Relaxed crystal structures

CaDyS2 (Fd-3m), relaxed in r2SCAN:
{"group": "Fd-3m", "origin": 2, "cell": {"a": 11.161}, "sites": [["Ca", "16c", 0, 0, 0], ["Dy", "16d", 0.5, 0.5, 0.5], ["S", "32e", 0.2518, 0.2518, 0.2518]]}

CaDyS2 (Fd-3m), relaxed in PBEsol:
{"group": "Fd-3m", "origin": 2, "cell": {"a": 11.039}, "sites": [["Ca", "16c", 0, 0, 0], ["Dy", "16d", 0.5, 0.5, 0.5], ["S", "32e", 0.2516, 0.2516, 0.2516]]}

Dy5S6 (C2/m), relaxed in r2SCAN:
{"group": "C2/m", "cell": {"a": 6.735, "b": 11.652, "c": 6.716, "beta": 109.44}, "sites": [["Dy", "4g", 0, 0.1664, 0], ["Dy", "2c", 0, 0, 0.5], ["Dy", "4h", 0, 0.6629, 0.5], ["S", "4i", 0.2497, 0, 0.2456], ["S", "8j", 0.2513, 0.3328, 0.2518]]}

Dy3Sc2S6 (C2/m), relaxed in PBEsol:
{"group": "C2/m", "cell": {"a": 6.459, "b": 11.316, "c": 6.54, "beta": 109.12}, "sites": [["Dy", "4g", 0, 0.163, 0], ["Dy", "2c", 0, 0, 0.5], ["Sc", "4h", 0, 0.663, 0.5], ["S", "4i", 0.2692, 0, 0.2525], ["S", "8j", 0.249, 0.3292, 0.2604]]}

Dy3Sc2S6 (C2/m), relaxed in r2SCAN:
{"group": "C2/m", "cell": {"a": 6.543, "b": 11.449, "c": 6.618, "beta": 109.19}, "sites": [["Dy", "4g", 0, 0.1634, 0], ["Dy", "2c", 0, 0, 0.5], ["Sc", "4h", 0, 0.6616, 0.5], ["S", "4i", 0.2656, 0, 0.2532], ["S", "8j", 0.2512, 0.3281, 0.2617]]}

Dy2Sc2S5 (C2/m), relaxed in r2SCAN:
{"group": "I2/m", "cell": {"a": 8.383, "b": 5.361, "c": 8.516, "beta": 90.46}, "sites": [["Dy", "4i", 0.3979, 0, 0.2014], ["Sc", "4i", 0.7907, 0, 0.3973], ["S", "2b", 0, 0.5, 0], ["S", "4i", 0.906, 0, 0.6864], ["S", "4i", 0.2929, 0, 0.8959]]}

Dy2ZrS4 (Cmmm), relaxed in PBEsol:
{"group": "Cmmm", "cell": {"a": 7.774, "b": 10.629, "c": 3.731}, "sites": [["Zr", "2a", 0, 0, 0], ["Dy", "4f", 0.25, 0.25, 0.5], ["S", "4h", 0.2347, 0, 0.5], ["S", "4i", 0, 0.2498, 0]]}

Dy5ZrS8 (Immm), relaxed in PBEsol:
{"group": "Immm", "cell": {"a": 7.724, "b": 10.709, "c": 7.615}, "sites": [["Zr", "2a", 0, 0, 0], ["Dy", "2c", 0.5, 0.5, 0], ["Dy", "8k", 0.25, 0.25, 0.25], ["S", "8m", 0.2394, 0, 0.241], ["S", "4g", 0, 0.2486, 0], ["S", "4h", 0, 0.2543, 0.5]]}

BaDyS2 (Fd-3m), relaxed in PBEsol:
{"group": "Fd-3m", "origin": 2, "cell": {"a": 11.671}, "sites": [["Ba", "16c", 0, 0, 0], ["Dy", "16d", 0.5, 0.5, 0.5], ["S", "32e", 0.263, 0.263, 0.263]]}

Dy4TiS6 (C2/m), relaxed in r2SCAN:
{"group": "C2/m", "cell": {"a": 6.685, "b": 11.382, "c": 6.679, "beta": 109.13}, "sites": [["Dy", "4g", 0, 0.1672, 0], ["Ti", "2c", 0, 0, 0.5], ["Dy", "4h", 0, 0.6635, 0.5], ["S", "4i", 0.2396, 0, 0.2545], ["S", "8j", 0.2545, 0.3372, 0.2545]]}

Dy2Sc3S6 (C2/c), relaxed in r2SCAN:
{"group": "C2/c", "cell": {"a": 6.487, "b": 11.234, "c": 12.608, "beta": 99.88}, "sites": [["Dy", "4e", 0, 0.4167, 0.25], ["Dy", "4e", 0, 0.751, 0.25], ["Sc", "8f", 0.2442, 0.0814, 0.0003], ["Sc", "4d", 0.25, 0.25, 0.5], ["S", "8f", 0.1215, 0.2494, 0.1175], ["S", "8f", 0.1239, 0.5836, 0.1176], ["S", "8f", 0.122, 0.9182, 0.1199]]}

Dy2Sc3S6 (P-31c), relaxed in r2SCAN:
{"group": "P-31c", "cell": {"a": 6.479, "c": 12.89}, "sites": [["Dy", "2a", 0, 0, 0.25], ["Dy", "2c", "1/3", "2/3", 0.25], ["Sc", "2b", 0, 0, 0], ["Sc", "4f", "1/3", "2/3", 0.9922], ["S", "12i", 0.3252, -0.0111, 0.384]]}
